Relaxed structures: amorphous Ge31S69

A learned potential made each cell by melting and quenching, and DFT then relaxed it at 0 K.

A cell of the glass, with its volume free (Ge31S69), relaxed in r2SCAN+rVV10:
100
Lattice="14.0817 0 0 0 14.0817 0 0 0 14.0817" pbc="T T T"
S 9.223 1.968 0.242
S 12.443 0.182 0.466
Ge 1.391 5.81 0.49
S 3.271 7.03 0.456
S 1.259 10.443 0.477
Ge 6.645 9.991 0.886
S 5.828 0.001 0.994
S 5.961 4.417 1.004
Ge 4.234 1.597 1.14
S 9.225 5.442 1.176
S 6.554 7.875 1.534
S 4.625 10.649 1.543
Ge 9.913 9.859 1.623
S 11.874 10.916 1.68
S 8.137 11.157 2.058
S 4.583 3.515 2.22
S 2.377 1.035 2.276
Ge 0.74 12.257 2.281
Ge 9.89 1.853 2.368
Ge 7.715 4.31 2.375
S 1.007 4.884 2.465
Ge 8.412 7.068 2.497
S 1.425 10.023 2.47
S 11.564 3.248 2.84
S 2.778 13.166 2.812
S 10.191 13.819 2.965
S 7.94 2.327 3.329
S 10.034 8.372 3.27
S 3.372 7.341 3.799
S 7.583 5.749 4.087
Ge 1.385 6.407 4.056
S 13.736 7.801 4.285
S 13.286 0.458 4.553
Ge 11.081 0.087 4.991
Ge 11.811 3.229 5.069
S 3.753 10.794 5.077
S 13.758 2.2 5.53
Ge 3.762 8.637 5.608
S 10.576 12.145 5.799
S 1.066 5.179 5.91
S 11.409 5.262 5.937
S 5.821 7.839 5.853
Ge 13.313 6.44 6.024
S 0.131 10.916 6.007
S 10.315 1.874 6.067
S 4.706 13.93 6.391
Ge 4.885 11.745 6.766
S 7.036 11.171 6.903
S 2.528 8.14 7.395
Ge 6.761 9.032 7.473
Ge 0.594 9.282 7.46
S 8.745 8.049 7.72
S 1.27 0.042 7.791
S 13.08 7.738 7.816
Ge 0.132 12.195 7.859
S 10.72 12.307 7.856
S 6.952 1.849 8.214
S 5.773 5.391 8.238
S 12.362 13.43 8.249
Ge 3.423 13.804 8.237
S 9.194 4.519 8.409
S 3.889 11.699 8.778
Ge 7.184 3.885 9.146
S 5.533 9.024 9.318
S 0.494 10.544 9.319
S 12.384 3.844 9.382
S 3.66 1.348 9.743
Ge 5.672 6.875 9.911
Ge 9.006 8.001 9.948
Ge 5.869 1.456 10.12
Ge 10.546 4.904 10.123
S 10.987 7.094 10.381
S 9.359 10.173 10.396
S 13.884 4.684 10.483
S 3.814 6.179 10.932
S 6.445 3.346 11.183
S 7.531 6.826 11.182
S 11.159 1.094 11.306
S 6.529 13.746 11.305
S 0.677 1.219 11.701
S 9.614 4.309 12.04
S 0.746 7.526 11.966
S 3.766 9.641 11.991
S 13 12.03 12.141
Ge 0.097 3.322 12.26
Ge 12.923 0.179 12.353
Ge 2.972 7.634 12.426
Ge 8.993 10.416 12.567
S 6.786 10.383 12.777
S 3.175 12.846 12.787
Ge 10.789 2.628 12.864
S 4.132 1.98 13.002
Ge 5.062 14.038 12.974
S 1.944 4.131 13.211
S 9.59 12.463 13.208
S 13.903 7.185 13.774
S 9.891 8.756 13.752
Ge 3.381 10.888 13.807
S 12.636 3.414 13.856
Ge 11.675 12.247 13.976

A cell of the glass, with its volume free (Ge31S69), relaxed in r2SCAN+rVV10:
100
Lattice="14.2806 0 0 0 14.2806 0 0 0 14.2806" pbc="T T T"
S 13.823 0.092 0.146
Ge 6.124 9.002 0.446
S 0.487 3.493 0.581
S 12.609 6.655 0.738
S 1.318 8.806 0.759
S 12.571 11.116 0.768
S 3.004 0.03 0.877
Ge 5.437 3.147 1.307
S 6.791 4.888 1.324
S 7.293 10.699 1.269
Ge 13.249 4.707 1.639
S 10.342 9.064 1.832
Ge 1.013 13.873 1.776
Ge 0.011 10.268 1.867
S 6.18 1.197 2.135
S 11.405 3.597 2.258
S 5.246 8.178 2.331
Ge 3.984 1.061 2.598
S 3.595 3.274 2.583
Ge 11.974 7.743 2.595
S 1.25 11.877 2.804
Ge 6.488 9.831 3.184
S 9.288 12.262 3.214
S 0.429 1.116 3.334
S 13.559 9.021 3.574
S 14.136 5.026 3.665
Ge 9.781 10.122 3.716
Ge 11.973 4.678 4.139
S 5.242 11.474 4.06
S 10.982 6.666 4.281
S 3.721 14.274 4.515
S 8.021 9.051 4.594
S 3.742 10.485 4.997
Ge 1.613 0.436 5.093
S 8.141 3.734 5.308
Ge 9.275 12.964 5.332
S 11.267 10.426 5.385
S 10.8 0.315 5.553
S 8.15 5.758 5.683
S 7.271 13.862 5.72
S 11.929 3.456 5.947
S 0.717 13.01 6.24
Ge 9.824 3.19 6.685
S 9.868 11.237 6.666
S 1.664 1.91 6.782
S 4.75 7.811 6.881
Ge 4.506 10.029 7.083
S 9.969 1.059 7.289
S 1.015 7.716 7.367
S 6.548 10.71 7.593
Ge 6.558 12.934 7.61
S 1.81 5.869 7.734
S 11.663 7.724 7.706
S 4.551 13.902 7.694
Ge 0.748 0.202 7.919
Ge 7.954 5.677 7.925
S 5.949 4.955 8.549
S 2.901 10.579 8.522
S 12.973 0.78 8.603
S 9.462 4.208 8.635
S 8.293 7.735 8.723
S 12.909 4.464 8.756
Ge 13.595 7.958 8.836
Ge 4.816 6.846 8.886
Ge 3.515 12.622 9.18
S 13.82 10.16 9.318
S 7.874 13.416 9.351
S 2.841 5.944 9.487
Ge 10.381 7.862 9.505
Ge 13.525 2.591 9.777
S 1.654 13.676 9.787
S 1.468 2.931 9.96
S 5.648 1.795 10.371
Ge 13.085 6.031 10.36
S 10.254 9.913 10.439
S 5.585 8.208 10.482
Ge 6.292 13.979 10.832
Ge 12.371 10.34 11.005
S 4.714 12.417 11.041
S 10.99 6.426 11.107
S 2.05 8.466 11.392
S 12.239 12.466 11.734
S 12.612 2.495 11.823
S 1.83 2.35 11.883
S 7.303 4.732 11.914
S 0.171 5.69 12.096
Ge 4.114 8.147 12.156
Ge 6.42 2.717 12.259
S 13.061 8.875 12.534
Ge 0.11 3.545 12.681
S 1.331 11.683 12.877
S 7.091 13.919 12.928
S 8.099 1.429 12.983
Ge 0.9 9.496 12.981
S 4.139 6.222 13.316
S 4.619 9.92 13.383
S 4.617 2.809 13.547
Ge 13.597 12.363 13.509
Ge 6.337 5.821 13.601
S 7.551 7.676 13.644

A cell of the glass, with its volume free (Ge31S69), relaxed in r2SCAN+rVV10:
100
Lattice="14.1089 0 0 0 14.1089 0 0 0 14.1089" pbc="T T T"
Ge 7.338 4.393 0.15
S 0.91 10.106 0.248
S 5.481 3.175 0.568
S 10.354 7.956 0.657
Ge 6.423 10.388 0.65
S 9.157 3.234 0.762
Ge 8.145 8.008 0.899
S 6.854 12.551 0.986
Ge 2.796 10.831 1.188
S 2.907 13.076 1.357
S 7.071 6.135 1.516
S 2.259 6.641 1.452
Ge 0.086 6.369 1.821
S 10.189 11.294 1.889
S 7.072 9.251 2.453
Ge 8.414 12.491 2.588
Ge 11.094 7.471 2.716
Ge 5.43 2.934 2.777
S 9.086 0.498 2.882
S 13.236 8.058 2.906
S 0.055 4.475 2.997
S 10.599 5.333 2.962
S 3.117 9.579 2.988
S 0.218 11.849 3.417
Ge 1.929 13.304 3.355
S 5.39 0.759 3.452
S 1.37 1.321 3.648
S 3.675 4.065 3.575
S 10.942 10.54 3.632
S 7.317 3.501 3.876
Ge 7.425 1.304 4.117
Ge 12.305 4.625 4.198
S 10.017 8.78 4.182
S 11.635 2.507 4.509
Ge 1.85 10.69 4.451
S 7.694 11.798 4.582
S 3.137 12.439 4.997
S 11.159 13.318 5.386
S 3.831 3.411 5.504
Ge 2.146 1.9 5.671
S 4.508 9.245 5.834
S 12.656 5.94 5.964
Ge 9.003 12.882 6.046
S 0.943 9.565 6.09
S 9.083 5.397 6.178
S 7.991 0.899 6.34
Ge 12.54 2.138 6.505
S 2.177 6.237 6.472
S 0.499 2.976 6.76
Ge 2.747 8.39 6.788
Ge 6.605 8.613 6.752
S 12.284 14.012 6.938
S 2.929 0.463 7.263
Ge 10.999 5.221 7.264
S 5.858 6.455 7.373
S 5.496 12.431 7.4
S 9.059 11.556 7.802
Ge 6.171 0.359 7.885
Ge 7.809 5.754 7.996
S 4.367 1.673 8.063
S 11.448 3.206 8.116
Ge 2.264 6.173 8.695
Ge 6.981 11.383 8.738
S 7.505 3.683 8.844
S 2.778 8.313 9.012
S 6.333 9.355 9.046
S 9.008 7.241 9.185
S 9.466 0.696 9.284
S 10.828 6.268 9.253
S 1.777 11.378 9.481
S 3.732 4.735 9.571
S 0.459 5.429 9.825
S 0.395 12.853 9.795
Ge 7.418 0.314 10.014
S 1.632 1.88 10.509
S 12.523 0.998 10.563
S 10.981 11.762 10.669
Ge 1.982 4.096 10.804
S 7.053 12.371 10.766
Ge 10.654 13.934 10.941
Ge 7.917 3.553 11.01
S 2.835 11.193 11.23
S 13.59 9.626 11.292
Ge 13.132 11.806 11.284
S 10.128 3.542 11.354
S 6.727 1.737 11.584
S 2.533 7.702 12.018
S 7.036 5.21 12.212
Ge 1.495 9.678 12.258
S 1.491 1.124 12.393
Ge 13.378 0.787 12.61
S 9.691 0.154 12.923
S 2.356 4.286 12.987
Ge 10.281 2.303 13.186
S 7.542 9.198 13.213
S 13.205 12.79 13.324
Ge 1.605 6.315 13.455
S 13.5 6.311 13.793
S 12.401 2.324 13.941
S 4.391 10.166 13.887

A cell of the glass, with its volume free (Ge31S69), relaxed in r2SCAN+rVV10:
100
Lattice="14.0833 0 0 0 14.0833 0 0 0 14.0833" pbc="T T T"
Ge 11.004 1.014 0.014
S 12.374 13.333 0.186
S 4.952 1.992 0.337
S 1.478 2.533 0.283
S 6.197 12.395 0.335
S 3.575 10.247 0.503
S 1.533 7.436 0.569
S 7.57 5.029 0.69
S 8.325 8.617 0.704
Ge 1.428 9.679 0.721
Ge 3.98 12.42 0.691
Ge 10.388 7.945 1.26
S 9.917 1.799 1.806
S 11.514 9.77 1.891
S 9.264 12.393 1.898
S 2.636 7.121 2.276
Ge 7.101 12.882 2.295
Ge 4.603 1.155 2.379
S 3.341 13.402 2.58
Ge 8.225 5.704 2.711
S 10.336 6.404 2.836
S 0.737 10.174 2.776
S 13.584 3.376 2.853
S 6.705 0.874 3.043
Ge 10.133 14.057 3.081
S 12.356 13.84 3.403
S 4.749 4.268 3.508
S 13.274 7.075 3.559
Ge 1.17 8.148 3.633
S 6.608 6.971 3.711
S 3.657 2.573 3.84
S 8.404 3.857 3.915
S 6.534 11.47 3.92
Ge 12.993 1.721 4.258
Ge 13.619 5.006 4.367
Ge 6.478 4.194 4.996
S 9.142 0.125 5.077
S 0.86 1.204 5.196
S 1.584 5.123 5.317
Ge 7.876 12.359 5.473
S 11.412 2.566 5.585
S 2.185 8.526 5.59
S 11.874 4.59 5.741
S 6.716 6.33 5.671
S 13.104 10.638 5.728
S 2.168 12.17 5.924
S 9.128 10.612 6.078
S 6.444 2.373 6.29
Ge 1.122 10.267 6.479
Ge 0.552 13.545 6.579
S 12.746 12.321 6.827
S 6.312 13.078 6.918
S 13.281 7.206 7.103
Ge 0.846 5.709 7.343
S 0.392 3.636 7.99
Ge 9.405 11.136 8.237
Ge 6.474 3.122 8.369
S 2.517 6.627 8.505
S 9.615 13.326 8.517
S 1.093 0.177 8.644
S 7.982 4.782 8.589
S 4.401 3.865 8.696
S 1.329 10.292 8.698
Ge 7.403 13.605 8.783
S 10.385 8.169 8.94
S 11.212 10.085 9.025
Ge 12.289 7.037 9.088
S 7.474 10.464 9.228
S 11.333 5.098 9.545
S 11.867 1.842 9.622
Ge 1.517 8.267 9.625
Ge 13.065 3.721 9.697
S 7.071 1.481 9.786
S 5.643 7.14 9.796
Ge 13.409 0.299 9.991
S 6.982 12.082 10.39
S 12.433 12.432 10.401
Ge 7.166 5.662 10.478
S 13.699 7.683 10.691
Ge 4.325 3.867 10.936
S 3.438 1.869 11.155
S 2.909 8.898 11.289
S 0.244 4.23 11.455
Ge 4.363 7.226 11.603
S 8.709 6.68 11.711
S 6.388 4.037 11.792
S 0.347 0.53 11.929
S 3.109 5.415 11.94
S 9.763 0.206 12.4
Ge 11.339 12.709 12.362
S 10.562 10.634 12.533
Ge 13.98 2.502 12.784
S 2.898 13.282 13.063
S 0.039 10.469 13.234
Ge 3.124 1.425 13.311
S 11.946 2.958 13.516
S 5.446 7.815 13.462
Ge 7.499 6.926 13.588
S 11.678 7.478 13.558
Ge 12.112 9.666 13.817

A cell of the glass, with its volume free (Ge31S69), relaxed in r2SCAN+rVV10:
100
Lattice="14.1175 0 0 0 14.1175 0 0 0 14.1175" pbc="T T T"
S 7.638 7.679 0.073
S 10.474 10.12 0.075
S 13.378 3.811 0.245
S 10.924 14.024 0.442
S 13.588 8.005 0.849
Ge 11.363 8.257 0.975
Ge 8.794 13.554 1.011
Ge 0.115 10.101 1.124
S 1.151 1.202 1.177
S 5.321 5.064 1.188
Ge 3.267 8.5 1.47
S 2.271 10.478 1.499
S 7.607 1.083 1.966
S 2.165 6.656 2.033
Ge 13.905 2.698 2.139
S 13.811 12.917 2.465
S 4.156 1.874 2.561
S 8.509 12.044 2.636
S 12.991 11.03 2.73
Ge 4.244 6.181 2.805
S 11.508 4.928 2.898
S 4.926 8.307 2.97
S 10.387 8.454 2.954
S 12.157 1.642 3.109
S 0.933 3.997 3.573
Ge 7.602 13.804 3.713
S 7.336 6.465 3.847
Ge 2.983 3.177 3.981
Ge 11.268 6.765 4.131
S 2.587 12.711 4.095
Ge 3.921 0.391 4.208
Ge 10.98 3.217 4.234
S 0.656 13.446 4.179
S 8.759 3.394 4.329
S 13.427 7.183 4.514
S 4.279 4.885 4.604
S 5.701 13.276 4.769
S 1.073 10.012 5.251
S 9.014 0.02 5.416
Ge 8.131 7.184 5.633
S 8.273 9.482 5.598
S 2.982 1.769 5.713
Ge 13.41 8.863 5.942
S 11.926 10.533 5.911
Ge 8.487 2.086 6.122
S 10.296 6.494 6.074
S 11.63 2.432 6.252
S 4.385 10.279 6.516
S 6.382 2.46 6.818
S 2.6 7.049 6.751
Ge 2.424 9.265 6.828
Ge 9.995 10.061 6.841
S 13.802 4.72 7.144
S 10.081 2.792 7.543
S 7.19 6.52 7.66
Ge 0.777 6.497 7.906
S 9.609 11.918 8
S 13.474 8.227 8.082
S 3.626 13.477 8.159
S 7.624 11.55 8.333
Ge 3.754 11.266 8.41
S 6.192 8.057 8.515
S 9.722 8.451 8.534
S 13.207 0.919 8.824
S 1.899 10.13 8.827
S 0.9 1.844 9.118
Ge 6.256 2.278 9.052
Ge 0.088 3.958 9.221
Ge 7.772 9.499 9.266
S 4.129 2.849 9.495
S 6.774 0.289 9.917
S 7.701 3.701 9.932
S 1.342 5.682 9.911
Ge 4.78 13.443 10.068
S 5.02 11.215 10.279
S 12.485 3.853 10.662
Ge 12.348 1.631 10.781
Ge 10.12 8.487 10.844
S 9.4 6.396 10.984
S 10.162 1.287 11.107
S 11.299 12.19 11.244
S 12.237 8.814 11.337
S 8.462 9.845 11.392
Ge 3.856 2.128 11.617
S 5.601 5.831 11.744
S 3.453 14.062 11.76
Ge 6.821 3.993 11.981
S 13.634 0.643 12.316
S 2.203 3.421 12.404
Ge 10.186 13.656 12.496
Ge 11.997 10.626 12.649
S 5.711 2.283 12.845
S 8.094 13.078 13.052
Ge 9.01 6.258 13.211
S 13.999 11.25 13.327
Ge 0.558 2.263 13.424
S 8.476 4.115 13.464
S 4.178 8.346 13.535
Ge 5.637 6.687 13.81
S 11.067 6.344 14.014

A cell of the glass, with its volume free (Ge31S69), relaxed in r2SCAN+rVV10:
100
Lattice="14.2108 0 0 0 14.2108 0 0 0 14.2108" pbc="T T T"
S 4.86 4.737 0.049
S 9.911 6.265 0.152
S 1.663 9.071 0.561
S 12.126 8.798 0.732
S 10.48 12.684 0.94
S 8.53 9.603 1.052
S 10.006 2.52 1.164
S 4.966 10.274 1.418
S 6.86 1.896 1.478
Ge 11.53 6.801 1.641
S 12.893 5.018 1.721
Ge 4.725 1.346 1.78
Ge 14.009 9.403 1.756
Ge 5.949 12.256 1.855
S 14.026 11.625 2.024
Ge 4.32 4.735 2.237
S 2.761 6.347 2.199
Ge 9.202 11.365 2.219
Ge 11.969 12.274 2.565
S 4.368 13.591 2.742
S 3.409 2.785 2.846
S 9.612 3.516 2.882
Ge 7.371 3.273 3.171
S 6.269 5.253 3.202
S 5.126 9.243 3.167
S 7.541 12.267 3.401
S 12.336 0.02 3.583
S 13.232 4.671 3.723
S 10.745 7.292 3.65
S 14.201 8.267 3.662
S 10.738 10.813 3.736
Ge 2.158 7.706 3.918
S 3.36 9.6 4.122
Ge 11.576 5.642 4.911
S 7.075 2.238 5.131
S 9.873 4.377 5.605
Ge 12.016 13.531 5.667
S 4.057 4.342 5.784
S 1.967 6.94 6.025
S 12.631 11.385 6.003
S 9.978 0.077 6.124
S 2.006 12.068 6.297
S 2.493 1.215 6.39
Ge 6.12 3.783 6.407
S 9.634 7.969 6.515
S 12.904 6.09 6.634
S 3.82 7.372 6.81
S 5.229 13.172 6.786
S 6.857 5.788 6.984
Ge 9.07 5.911 7.029
S 13.476 0.265 7.055
Ge 0.009 12.368 7.213
S 8.175 11.431 7.318
Ge 3.523 2.892 7.386
Ge 3.154 13.575 7.463
S 3.734 9.123 7.879
Ge 9.417 13.178 7.977
S 5.555 2.554 8.221
Ge 6.576 12.517 8.441
Ge 9.995 9.269 8.466
Ge 11.851 6.181 8.652
S 2.093 3.8 8.835
S 9.854 5.254 9.001
S 1.088 7.375 9.101
S 11.18 12.454 9.148
S 7.856 0.028 9.152
S 0.086 11.354 9.211
S 10.984 2.092 9.347
S 11.901 8.19 9.454
S 8.05 8.323 9.496
S 3.042 13.632 9.703
Ge 3.067 8.093 9.779
S 13.15 4.732 9.867
S 5.657 11.306 10.039
S 4.675 6.509 10.055
Ge 11.773 0.146 10.158
S 13.966 0.681 10.296
Ge 3.516 4.654 10.296
Ge 0.963 13.027 10.353
Ge 7.363 9.952 10.74
Ge 0.199 6.257 10.775
S 4.764 3.095 11.237
Ge 10.632 2.409 11.542
S 2.888 9.237 11.699
S 8.954 11.158 11.794
S 2.074 5.346 12.005
S 10.758 0.257 12.146
S 8.828 3.554 12.155
S 13.801 10.884 12.408
S 13.606 7.355 12.496
S 1.027 12.33 12.515
S 6.31 9.189 12.582
Ge 0.871 9.052 12.686
S 12.126 3.546 12.796
S 1.574 3.568 12.92
Ge 3.789 3.091 13.244
Ge 7.633 10.694 13.534
Ge 10.238 4.136 13.826
S 3.906 1.005 13.921
S 6.775 12.727 14.049
